Relaxed surfaces of Sc7Zr11B34HgBi (P3m1)

Miller indices refer to the conventional cell with roughly a = 3.2 Å, c = 67.2 Å. A slab's termination, or an adsorbate's site, needn't be the most stable one. Unless it was free, the lattice is the bulk crystal's, which may come from another functional.

A (10-12) slab (136 B, 4 Bi, 4 Hg, 28 Sc and 44 Zr atoms), relaxed in PBEsol with the first 108 atoms held:
216
Lattice="3.1537 0 0 0 67.485 0 0 0 28.95" pbc="T T F"
Sc 1.577 1.872 11.792
B 1.577 24.585 11.81
B 0 14.052 11.868
Zr 0 36.867 11.894
B 0 59.696 11.921
B 1.577 49.157 11.979
Zr 1.577 5.276 12.069
B 1.577 28.094 12.095
B 0 17.554 12.152
Sc 0 40.354 12.177
Hg 0 63.713 12.247
B 1.577 52.612 12.259
Zr 1.577 8.765 12.352
B 0 21.052 12.437
B 1.577 31.554 12.376
Zr 0 43.843 12.461
B 1.577 56.11 12.543
Bi 0 66.73 12.492
Sc 1.577 12.253 12.635
B 0 24.512 12.717
B 1.577 35.052 12.66
Zr 0 47.323 12.743
B 0 3.441 12.833
B 1.577 59.629 12.829
Zr 1.577 15.738 12.918
B 1.577 38.554 12.944
B 0 28.02 13.002
Sc 0 50.809 13.026
B 0 6.951 13.118
Zr 1.577 19.22 13.201
B 1.577 42.009 13.225
B 0 31.48 13.283
Zr 0 54.297 13.31
B 0 10.449 13.402
Sc 1.577 22.714 13.485
B 1.577 45.508 13.509
B 0 34.979 13.568
Zr 0 57.782 13.593
B 1.577 3.356 13.74
B 0 13.905 13.683
Zr 1.577 26.191 13.767
B 1.577 49.009 13.794
B 0 38.48 13.852
Sc 0 61.186 13.869
B 1.577 6.876 14.025
B 0 17.406 13.967
Sc 1.577 29.671 14.05
B 0 41.935 14.132
B 1.577 52.465 14.074
B 1.577 10.374 14.31
B 0 20.904 14.251
Zr 1.577 33.165 14.334
B 0 45.435 14.417
B 1.577 55.962 14.358
Sc 0 1.651 14.515
B 0 24.364 14.532
B 1.577 13.831 14.59
Zr 1.577 36.646 14.616
B 1.577 59.475 14.643
B 0 48.935 14.701
Zr 0 5.055 14.791
B 0 27.873 14.817
B 1.577 17.333 14.875
Sc 1.577 40.133 14.899
B 0 52.391 14.982
Hg 1.577 63.492 14.97
Zr 0 8.544 15.074
B 0 31.332 15.098
B 1.577 20.831 15.159
Zr 1.577 43.622 15.183
Bi 1.577 66.509 15.215
B 0 55.889 15.266
Sc 0 12.032 15.358
B 1.577 24.29 15.44
B 0 34.831 15.382
Zr 1.577 47.102 15.465
B 1.577 3.22 15.555
Zr 0 15.517 15.641
B 0 59.407 15.551
B 1.577 27.799 15.725
B 0 38.333 15.667
Sc 1.577 50.588 15.748
B 1.577 6.73 15.84
Zr 0 18.999 15.923
B 0 41.788 15.947
B 1.577 31.259 16.006
Zr 1.577 54.075 16.032
B 1.577 10.228 16.125
Sc 0 22.492 16.207
B 0 45.287 16.231
B 1.577 34.758 16.29
Zr 1.577 57.561 16.315
B 1.577 13.684 16.405
B 0 3.135 16.462
Zr 0 25.97 16.49
B 0 48.788 16.516
B 1.577 38.259 16.574
Sc 1.577 60.965 16.591
B 0 6.655 16.748
B 1.577 17.185 16.69
Sc 0 29.45 16.772
B 0 52.244 16.796
B 1.577 41.714 16.855
B 0 10.153 17.032
B 1.577 20.683 16.974
Zr 0 32.944 17.056
B 1.577 45.213 17.139
B 0 55.741 17.08
B 1.577 38.96 7.873
B 0 10.86 8.33
B 0 38.912 8.35
B 1.577 49.425 8.726
B 1.577 10.811 8.801
B 0 21.315 9.181
Zr 1.577 36.994 9.192
B 0 49.376 9.217
Sc 1.577 40.626 9.505
Zr 0 8.889 9.648
B 1.577 59.87 9.563
B 1.577 21.265 9.671
B 0 28.286 9.745
Zr 1.577 44.042 9.823
Sc 0 12.525 9.956
B 0 35.349 10.036
Zr 1.577 47.504 10.053
B 0 59.821 10.067
B 1.577 28.241 10.229
B 0 38.762 10.218
Zr 0 15.94 10.286
B 1.577 3.648 10.425
Sc 1.577 51.084 10.35
B 1.577 7.261 10.487
Zr 0 19.397 10.508
B 0 42.262 10.55
B 1.577 10.66 10.673
Zr 1.577 54.497 10.676
Sc 0 22.975 10.807
B 1.577 35.169 10.802
B 0 45.692 10.808
B 0 3.599 10.947
Zr 1.577 57.96 10.897
B 1.577 14.154 11.004
Zr 0 26.372 11.085
B 1.577 38.68 11.115
B 0 49.234 11.076
Sc 1.577 61.451 11.166
B 0 7.105 11.276
B 1.577 17.59 11.27
Sc 0 29.952 11.372
B 1.577 42.179 11.42
B 0 52.717 11.396
B 1.577 21.128 11.534
B 0 10.581 11.57
Zr 0 33.404 11.634
B 1.577 45.635 11.688
B 0 56.149 11.661
Sc 1.577 1.412 17.29
B 0 13.581 17.304
B 1.577 24.152 17.259
Zr 0 36.405 17.314
B 1.577 48.713 17.362
B 0 59.27 17.37
Zr 1.577 4.823 17.47
B 1.577 27.659 17.514
B 0 17.144 17.603
Sc 0 39.833 17.57
B 1.577 52.14 17.694
Hg 0 63.266 17.689
Zr 1.577 8.292 17.776
B 0 20.618 17.823
B 1.577 31.134 17.835
Zr 0 43.41 17.913
Sc 1.577 11.726 18.029
B 1.577 55.706 17.996
B 1.577 34.643 18.147
Zr 0 46.932 18.143
B 0 24.068 18.156
B 1.577 59.238 18.245
B 0 3.049 18.304
Bi 0 66.274 18.289
Zr 1.577 15.309 18.367
B 0 27.591 18.382
Sc 0 50.294 18.411
B 0 6.516 18.608
Zr 1.577 18.84 18.605
B 0 31.053 18.732
B 1.577 41.506 18.715
Zr 0 53.866 18.761
Sc 1.577 22.225 18.878
B 0 34.462 18.914
B 1.577 45.128 19.024
Zr 0 57.402 18.996
B 1.577 2.948 19.169
B 0 13.402 19.17
Zr 1.577 25.805 19.162
B 0 41.473 19.223
Sc 0 60.766 19.312
B 1.577 6.305 19.371
Sc 1.577 29.188 19.441
B 0 17.03 19.483
B 0 45.071 19.546
B 1.577 51.959 19.561
B 1.577 13.372 19.676
Zr 1.577 32.823 19.759
B 1.577 55.596 19.872
B 1.577 16.97 20.003
B 0 23.934 20.021
Sc 0 1.345 20.121
B 0 51.928 20.068
Zr 0 4.685 20.158
B 0 55.534 20.391
B 1.577 23.89 20.503
Hg 1.577 63.196 20.507
B 0 30.904 20.601
B 1.577 30.854 21.077
Bi 1.577 66.381 21.348

A (01-11) slab (136 B, 4 Bi, 4 Hg, 28 Sc and 44 Zr atoms), relaxed in PBEsol with the first 94 atoms held:
216
Lattice="3.1537 0 0 -1.5769 67.319 0 0 0 28.2453" pbc="T T F"
B 0 11.361 11.79
B 1.577 32.333 11.849
Zr 0 55.095 11.836
B 0 7.855 11.932
B 1.577 28.865 11.99
Sc 0 51.599 11.978
B 0 4.336 12.075
B 1.577 25.348 12.133
Zr 0 48.104 12.12
Bi 0 0.13 12.246
B 1.577 21.88 12.274
Zr 0 44.616 12.262
B 1.577 18.373 12.416
Sc 0 41.118 12.404
Hg 1.577 64.424 12.368
Zr 0 37.623 12.545
B 1.577 60.397 12.532
B 1.577 14.863 12.558
B 1.577 11.397 12.699
Zr 0 34.133 12.687
B 1.577 56.876 12.675
B 1.577 7.89 12.842
Sc 0 30.631 12.829
B 1.577 53.37 12.817
B 1.577 4.362 12.985
Zr 0 27.142 12.971
B 1.577 49.906 12.958
Sc 0 23.656 13.113
B 1.577 46.396 13.1
B 1.577 42.888 13.243
Zr 0 20.154 13.255
Zr 0 16.663 13.397
B 1.577 39.424 13.383
B 0 60.44 13.441
Sc 0 13.169 13.538
B 1.577 35.915 13.526
B 0 56.913 13.584
Zr 0 9.673 13.68
B 1.577 32.407 13.668
B 0 53.407 13.727
Zr 0 6.175 13.822
B 1.577 28.939 13.809
B 0 49.943 13.868
Sc 0 2.763 13.961
B 1.577 25.422 13.952
B 0 46.433 14.01
B 1.577 21.953 14.093
B 1.577 18.447 14.235
B 0 42.925 14.152
B 0 39.461 14.293
Sc 1.577 62.113 14.285
B 1.577 14.937 14.378
B 0 35.951 14.436
Zr 1.577 58.701 14.423
B 1.577 11.472 14.518
B 0 32.444 14.578
Zr 1.577 55.206 14.565
B 1.577 7.966 14.661
B 0 28.975 14.719
Sc 1.577 51.71 14.707
B 1.577 4.447 14.804
Zr 1.577 48.215 14.849
B 0 25.458 14.862
Bi 1.577 0.241 14.974
B 0 21.99 15.003
Zr 1.577 44.726 14.99
B 0 18.484 15.145
Sc 1.577 41.229 15.132
Hg 0 64.535 15.097
B 0 14.973 15.287
Zr 1.577 37.734 15.274
B 0 60.508 15.261
B 0 11.508 15.428
Zr 1.577 34.244 15.416
B 0 56.986 15.404
B 0 53.481 15.546
B 0 8.001 15.571
Sc 1.577 30.741 15.558
B 0 4.473 15.714
Zr 1.577 27.253 15.7
B 0 50.017 15.687
Sc 1.577 23.767 15.842
B 0 46.507 15.829
Zr 1.577 20.265 15.984
B 0 42.999 15.972
Zr 1.577 16.774 16.125
B 0 39.535 16.112
B 1.577 60.551 16.17
Sc 1.577 13.28 16.267
B 0 36.025 16.255
B 1.577 57.024 16.313
Zr 1.577 9.784 16.409
B 0 32.518 16.397
B 1.577 53.518 16.456
B 1.577 49.709 7.877
B 1.577 39.286 8.287
B 1.577 35.658 8.386
B 0 49.72 8.368
B 1.577 28.73 8.731
B 0 39.314 8.79
B 0 35.657 8.906
B 1.577 21.752 9.012
Zr 1.577 58.472 9.032
B 0 28.745 9.217
Zr 1.577 54.996 9.183
Sc 1.577 51.561 9.289
B 1.577 11.331 9.414
Zr 1.577 47.957 9.424
B 1.577 7.759 9.508
B 0 21.762 9.504
Zr 1.577 44.503 9.619
B 1.577 4.175 9.702
Sc 1.577 41.112 9.727
Zr 1.577 37.507 9.808
B 0 11.356 9.921
B 0 60.073 9.882
B 0 7.782 10.047
Zr 1.577 33.962 9.998
B 0 56.757 9.964
Sc 1.577 30.575 10.147
B 0 53.304 10.127
B 0 4.192 10.214
B 0 49.802 10.228
Zr 1.577 26.994 10.293
Sc 1.577 23.597 10.428
B 0 46.255 10.398
Zr 1.577 20.006 10.561
B 0 42.829 10.563
B 0 39.356 10.657
B 1.577 60.247 10.667
Zr 1.577 16.55 10.759
B 0 35.767 10.783
B 1.577 56.801 10.843
Sc 1.577 13.145 10.859
Zr 1.577 9.582 10.953
B 0 32.297 10.998
B 1.577 53.327 11.003
Zr 1.577 6.044 11.091
B 0 28.835 11.089
B 1.577 49.824 11.128
Sc 1.577 2.561 11.283
B 0 25.313 11.277
B 1.577 46.304 11.278
B 0 21.849 11.369
B 1.577 42.848 11.437
B 0 18.305 11.536
Sc 0 61.931 11.482
B 1.577 39.372 11.558
B 0 14.868 11.691
B 1.577 35.815 11.684
Zr 0 58.541 11.733
B 0 29.052 16.511
B 1.577 50.05 16.535
Zr 1.577 6.303 16.553
B 0 25.542 16.683
B 1.577 46.575 16.742
Sc 1.577 2.88 16.751
B 0 22.071 16.796
B 1.577 43 16.876
Sc 0 62.326 16.93
B 0 18.583 16.986
B 1.577 39.529 16.979
B 0 15.025 17.114
B 1.577 36.092 17.136
B 0 11.543 17.237
Zr 0 58.908 17.192
B 1.577 32.549 17.301
Zr 0 55.304 17.29
B 0 8.084 17.393
B 1.577 29.086 17.381
Sc 0 51.742 17.384
Zr 0 48.377 17.529
B 0 4.605 17.566
B 1.577 25.565 17.582
B 1.577 22.104 17.661
Zr 0 44.842 17.724
Sc 0 41.251 17.813
B 1.577 18.631 17.886
Zr 0 37.847 17.912
Hg 1.577 64.67 17.891
Bi 0 0.403 18.044
B 1.577 15.04 18.014
B 1.577 60.752 17.98
B 1.577 11.555 18.113
Zr 0 34.391 18.11
Sc 0 30.796 18.235
B 1.577 57.133 18.204
B 1.577 8.117 18.276
B 1.577 53.528 18.325
B 1.577 4.635 18.445
Zr 0 27.41 18.372
Sc 0 23.823 18.517
B 1.577 46.69 18.621
Zr 0 20.442 18.665
B 1.577 43.044 18.747
B 0 57.132 18.73
B 0 53.551 18.831
B 0 60.944 18.757
Sc 0 13.283 18.947
Zr 0 16.891 18.864
Zr 0 9.876 19.065
B 0 46.689 19.143
Zr 0 6.449 19.22
B 1.577 32.631 19.165
B 0 43.074 19.252
B 1.577 25.656 19.45
Sc 0 3.138 19.57
B 0 32.639 19.656
B 1.577 18.747 19.761
Sc 1.577 62.277 19.812
B 1.577 15.083 19.882
B 0 25.671 19.934
B 0 18.748 20.28
B 0 15.112 20.384
Hg 0 64.851 20.706
Bi 1.577 0.853 21.076

A (10-13) slab (136 B, 4 Bi, 4 Hg, 28 Sc and 44 Zr atoms), relaxed in PBEsol with the first 129 atoms held:
216
Lattice="3.1537 0 0 1.5769 67.7608 0 0 0 29.9077" pbc="T T F"
B 1.577 45.727 11.726
Zr 3.154 8.729 11.805
B 3.154 38.69 11.786
B 3.154 24.559 11.899
Zr 3.154 54.516 11.88
B 1.577 17.519 11.959
B 1.577 3.39 12.072
Zr 1.577 33.361 12.054
Sc 3.154 12.203 12.228
B 3.154 42.132 12.206
B 1.577 49.214 12.151
B 3.154 28.053 12.325
Zr 3.154 57.988 12.303
B 1.577 21.003 12.383
B 1.577 6.886 12.498
Zr 1.577 36.827 12.477
B 3.154 45.617 12.63
B 1.577 52.655 12.57
Zr 3.154 15.674 12.651
B 3.154 31.499 12.745
Sc 3.154 61.377 12.716
B 1.577 24.448 12.803
B 1.577 10.37 12.922
Sc 1.577 40.3 12.9
B 3.154 3.269 12.974
B 1.577 56.138 12.995
Zr 3.154 19.142 13.074
B 3.154 49.103 13.055
B 1.577 27.942 13.229
B 3.154 34.983 13.169
B 1.577 13.812 13.342
Zr 1.577 43.774 13.323
B 3.154 6.774 13.401
B 1.577 59.636 13.421
Sc 3.154 22.621 13.498
B 3.154 52.545 13.474
B 1.577 31.388 13.648
B 3.154 38.47 13.594
Sc 1.577 1.534 13.68
Zr 1.577 47.24 13.745
B 3.154 10.259 13.826
B 1.577 17.299 13.766
Zr 3.154 26.085 13.919
B 3.154 56.028 13.898
Hg 1.577 63.637 13.908
B 3.154 41.912 14.013
Zr 1.577 4.924 14.093
B 1.577 34.873 14.073
B 3.154 13.702 14.245
B 1.577 20.783 14.191
Sc 1.577 50.712 14.168
Sc 3.154 29.55 14.342
B 3.154 59.533 14.325
Bi 1.577 66.642 14.274
B 3.154 45.397 14.438
Zr 1.577 8.399 14.516
B 1.577 38.36 14.498
B 1.577 24.228 14.61
Zr 1.577 54.186 14.591
B 3.154 17.189 14.67
B 3.154 3.06 14.783
Zr 3.154 33.03 14.766
Sc 1.577 11.873 14.94
B 1.577 41.801 14.917
B 3.154 48.883 14.862
B 1.577 27.722 15.036
Zr 1.577 57.657 15.014
B 3.154 20.673 15.094
B 3.154 6.556 15.209
Zr 3.154 36.497 15.188
B 1.577 45.286 15.341
B 3.154 52.325 15.282
Zr 1.577 15.344 15.362
Sc 1.577 61.047 15.427
B 3.154 24.118 15.514
B 1.577 31.168 15.456
B 3.154 10.039 15.633
Sc 3.154 39.969 15.611
B 1.577 2.939 15.686
B 3.154 55.808 15.706
Zr 1.577 18.812 15.785
B 1.577 48.773 15.766
B 3.154 27.612 15.94
B 1.577 34.653 15.88
Zr 3.154 43.444 16.034
B 1.577 6.444 16.113
B 3.154 13.482 16.053
B 3.154 59.306 16.132
Sc 1.577 22.291 16.209
B 1.577 52.215 16.185
B 1.577 38.14 16.305
Sc 3.154 1.204 16.391
B 3.154 31.058 16.36
B 1.577 9.929 16.537
B 3.154 16.969 16.477
Zr 3.154 46.91 16.456
Zr 1.577 25.755 16.631
B 1.577 55.698 16.61
Hg 3.154 63.307 16.619
B 1.577 41.581 16.724
Zr 3.154 4.594 16.804
B 3.154 34.543 16.784
B 3.154 20.452 16.902
Sc 3.154 50.382 16.879
B 1.577 13.371 16.956
B 1.577 59.202 17.036
Bi 3.154 66.312 16.985
Sc 1.577 29.22 17.053
B 1.577 45.066 17.149
Zr 3.154 8.068 17.228
B 3.154 38.03 17.209
B 3.154 23.898 17.322
Zr 3.154 53.855 17.302
B 1.577 16.859 17.381
B 1.577 2.73 17.494
Zr 1.577 32.7 17.477
B 3.154 41.471 17.628
B 1.577 48.553 17.573
Sc 3.154 11.542 17.651
B 3.154 27.392 17.747
Zr 3.154 57.327 17.725
B 1.577 20.343 17.806
B 1.577 6.226 17.92
Zr 1.577 36.167 17.899
B 1.577 51.994 17.993
Zr 3.154 15.013 18.074
B 3.154 44.956 18.052
Sc 3.154 60.717 18.138
B 3.154 30.838 18.167
B 1.577 10.96 7.875
B 3.154 10.895 8.345
B 3.154 39.072 8.544
B 1.577 17.855 8.659
B 1.577 39.006 9.019
Zr 1.577 8.941 9.111
B 1.577 21.445 9.128
B 3.154 17.775 9.175
B 3.154 45.965 9.327
Sc 1.577 12.566 9.572
B 3.154 21.393 9.632
Zr 3.154 37.061 9.786
B 1.577 45.886 9.846
B 3.154 49.546 9.794
B 3.154 7.277 9.888
Zr 1.577 15.932 9.986
B 1.577 28.339 9.984
B 3.154 10.68 10.207
Sc 3.154 40.673 10.238
B 1.577 49.491 10.3
Zr 1.577 19.456 10.356
B 3.154 28.275 10.466
B 1.577 35.384 10.557
B 1.577 7.057 10.65
B 3.154 14.12 10.698
Zr 3.154 44.045 10.653
Sc 1.577 23.016 10.842
B 1.577 38.79 10.884
B 3.154 17.593 11.047
Zr 3.154 47.561 11.025
B 3.154 59.913 11.032
B 1.577 10.564 11.099
Zr 1.577 26.375 11.246
B 3.154 35.171 11.317
Zr 3.154 5.19 11.386
B 1.577 42.23 11.358
B 3.154 21.141 11.489
Sc 3.154 51.111 11.509
B 1.577 14.022 11.559
B 1.577 59.841 11.554
Sc 1.577 29.935 11.678
B 1.577 23.785 18.217
Sc 1.577 39.587 18.277
B 3.154 2.61 18.395
Zr 3.154 18.502 18.411
B 3.154 48.404 18.428
B 1.577 55.503 18.445
B 1.577 27.29 18.598
B 3.154 34.355 18.637
B 3.154 5.986 18.729
Zr 1.577 43.148 18.719
B 1.577 13.155 18.834
B 1.577 58.994 18.849
Sc 3.154 21.915 18.875
B 3.154 51.854 18.885
Sc 1.577 0.805 19.085
B 1.577 30.735 19.069
Zr 1.577 46.594 19.078
B 3.154 13.091 19.347
Zr 3.154 25.47 19.299
B 3.154 55.412 19.344
Hg 1.577 62.98 19.324
B 1.577 34.143 19.396
Zr 1.577 4.284 19.511
B 3.154 41.247 19.483
Sc 1.577 49.975 19.53
Sc 3.154 28.85 19.714
B 3.154 58.928 19.722
B 1.577 41.179 19.972
Zr 1.577 53.535 20.023
B 1.577 23.574 20.08
Bi 1.577 65.95 20.095
B 3.154 2.384 20.191
Zr 3.154 32.464 20.166
Zr 1.577 57.068 20.406
B 3.154 23.509 20.564
B 3.154 51.596 20.74
Sc 1.577 60.418 20.846
B 1.577 2.17 20.942
B 1.577 30.519 20.933
B 1.577 51.543 21.244
B 3.154 55.223 21.209
B 3.154 30.452 21.409
B 1.577 55.138 21.723
Sc 3.154 0.819 22.009
Hg 3.154 62.81 22.145
Bi 3.154 66.012 23.131

A (10-11) slab (136 B, 4 Bi, 4 Hg, 28 Sc and 44 Zr atoms), relaxed in PBEsol with the first 106 atoms held:
216
Lattice="3.1537 0 0 1.5769 67.319 0 0 0 28.8114" pbc="T T F"
Sc 3.154 2.32 11.838
B 1.577 24.978 11.847
B 3.154 45.99 11.789
B 3.154 49.5 11.932
Zr 3.154 5.732 11.977
B 1.577 28.495 11.99
Zr 3.154 9.229 12.119
B 1.577 31.964 12.131
B 3.154 52.963 12.073
B 3.154 56.469 12.215
Sc 3.154 12.726 12.261
B 1.577 35.471 12.273
Zr 3.154 16.22 12.403
B 1.577 38.981 12.416
B 3.154 59.991 12.358
Zr 3.154 19.711 12.545
Hg 3.154 64.018 12.521
B 1.577 42.445 12.557
Bi 3.154 67.042 12.644
Sc 3.154 23.213 12.687
B 1.577 45.953 12.699
B 1.577 3.93 12.815
Zr 3.154 26.699 12.828
B 1.577 49.462 12.842
B 1.577 7.449 12.958
Sc 3.154 30.187 12.97
B 1.577 52.927 12.982
B 1.577 10.955 13.1
Zr 3.154 33.69 13.112
B 1.577 56.433 13.125
B 1.577 14.42 13.241
Zr 3.154 37.18 13.254
B 1.577 59.96 13.268
B 1.577 17.929 13.383
Sc 3.154 40.675 13.396
B 1.577 21.436 13.526
Zr 3.154 44.172 13.538
B 3.154 3.882 13.724
B 1.577 24.904 13.667
Zr 3.154 47.661 13.68
B 1.577 28.421 13.809
Sc 3.154 51.155 13.821
B 3.154 7.41 13.867
B 3.154 10.917 14.01
B 1.577 31.89 13.95
Zr 3.154 54.652 13.963
B 1.577 35.397 14.093
Zr 3.154 58.147 14.105
B 3.154 14.382 14.151
B 1.577 38.907 14.235
Sc 3.154 61.559 14.244
B 3.154 17.893 14.293
B 3.154 21.4 14.435
B 1.577 42.371 14.376
B 1.577 45.879 14.518
Sc 1.577 2.209 14.567
B 3.154 24.867 14.576
Zr 1.577 5.621 14.706
B 3.154 28.384 14.719
B 1.577 49.389 14.661
Zr 1.577 9.119 14.848
B 1.577 52.853 14.801
B 3.154 31.853 14.86
B 1.577 56.358 14.944
Sc 1.577 12.615 14.99
B 3.154 35.36 15.002
Zr 1.577 16.109 15.132
B 3.154 38.87 15.145
B 1.577 59.88 15.087
Zr 1.577 19.6 15.274
B 3.154 42.334 15.286
Hg 1.577 63.907 15.25
Sc 1.577 23.102 15.416
B 3.154 45.842 15.428
Bi 1.577 66.932 15.373
B 3.154 3.819 15.544
Zr 1.577 26.588 15.557
B 3.154 49.352 15.57
B 3.154 7.338 15.687
Sc 1.577 30.077 15.699
B 3.154 52.816 15.711
B 3.154 10.844 15.829
Zr 1.577 33.579 15.841
B 3.154 56.322 15.853
B 3.154 14.309 15.97
Zr 1.577 37.069 15.983
B 3.154 59.849 15.997
B 3.154 17.819 16.112
Sc 1.577 40.564 16.125
B 3.154 21.325 16.255
Zr 1.577 44.062 16.267
B 3.154 24.794 16.396
Zr 1.577 47.55 16.408
B 1.577 3.771 16.453
B 3.154 28.311 16.538
B 1.577 7.299 16.596
Sc 1.577 51.045 16.55
B 1.577 10.806 16.739
B 3.154 31.779 16.679
Zr 1.577 54.541 16.692
B 3.154 35.287 16.822
Zr 1.577 58.036 16.834
B 1.577 14.272 16.879
B 1.577 17.782 17.022
B 3.154 38.796 16.964
Sc 1.577 61.448 16.973
B 1.577 7.584 7.804
B 1.577 11.218 8.009
B 1.577 18.08 8.243
B 3.154 7.541 8.317
B 1.577 21.699 8.427
B 3.154 11.2 8.511
B 1.577 28.629 8.732
B 3.154 18.038 8.762
B 3.154 21.689 8.933
B 1.577 35.556 8.955
B 1.577 39.172 9.141
B 3.154 28.604 9.217
Zr 1.577 5.708 9.267
Zr 1.577 9.319 9.379
B 3.154 35.515 9.476
Sc 1.577 12.917 9.596
B 3.154 39.161 9.647
B 1.577 49.602 9.569
Zr 1.577 16.266 9.718
Zr 1.577 19.812 9.808
Sc 1.577 23.404 10.012
B 1.577 60.08 9.992
Zr 1.577 26.774 10.146
B 3.154 49.571 10.065
B 3.154 4.138 10.201
B 3.154 7.495 10.198
Sc 1.577 30.352 10.292
B 3.154 11.096 10.377
Zr 1.577 33.743 10.427
Zr 1.577 37.284 10.519
B 3.154 60.05 10.499
B 3.154 14.527 10.588
B 3.154 18.002 10.639
Sc 1.577 40.874 10.722
B 3.154 21.586 10.802
Zr 1.577 44.275 10.899
B 1.577 4.001 10.985
B 3.154 25.021 10.997
Zr 1.577 47.743 10.981
B 1.577 7.478 11.105
B 3.154 28.542 11.09
Sc 1.577 51.317 11.131
B 1.577 11.044 11.277
B 3.154 31.998 11.28
Zr 1.577 54.745 11.322
B 3.154 35.478 11.359
Zr 1.577 58.225 11.402
B 1.577 14.493 11.453
B 1.577 17.979 11.542
B 3.154 39.054 11.514
Sc 1.577 61.719 11.535
B 1.577 21.53 11.703
B 3.154 42.524 11.694
B 1.577 21.249 17.121
B 3.154 42.239 17.11
Sc 3.154 2.029 17.286
B 1.577 24.745 17.296
B 3.154 45.792 17.271
Zr 3.154 5.475 17.43
B 1.577 28.272 17.395
B 3.154 49.277 17.358
Zr 3.154 9.012 17.49
B 3.154 52.725 17.533
B 1.577 31.736 17.584
Sc 3.154 12.454 17.68
B 1.577 35.282 17.704
B 3.154 56.275 17.698
Zr 3.154 16.029 17.832
B 1.577 38.719 17.828
B 3.154 59.788 17.821
Zr 3.154 19.499 17.913
B 1.577 42.183 18.01
Hg 3.154 63.8 17.968
Sc 3.154 22.931 18.096
Zr 3.154 26.515 18.239
B 1.577 45.768 18.173
B 1.577 49.242 18.223
B 1.577 3.683 18.255
Sc 3.154 29.917 18.379
B 1.577 52.672 18.433
Zr 3.154 33.508 18.538
Bi 3.154 66.822 18.496
Zr 3.154 36.967 18.621
B 1.577 56.257 18.602
B 1.577 14.201 18.746
B 1.577 59.793 18.697
Sc 3.154 40.365 18.803
B 3.154 3.542 19.034
Zr 3.154 43.956 19.004
Zr 3.154 47.504 19.094
B 3.154 14.172 19.242
B 1.577 24.681 19.168
Sc 3.154 50.854 19.215
B 1.577 31.671 19.449
Zr 3.154 54.442 19.431
Zr 3.154 57.994 19.529
B 3.154 24.656 19.654
Sc 3.154 61.37 19.695
B 3.154 31.641 19.94
B 1.577 42.079 19.877
B 1.577 45.731 20.05
Sc 1.577 2.275 20.203
B 1.577 52.565 20.303
B 3.154 42.069 20.383
B 1.577 56.218 20.477
B 3.154 45.687 20.568
B 3.154 52.553 20.809
Hg 1.577 63.861 20.797
B 3.154 56.176 20.996
Bi 1.577 67.138 21.526
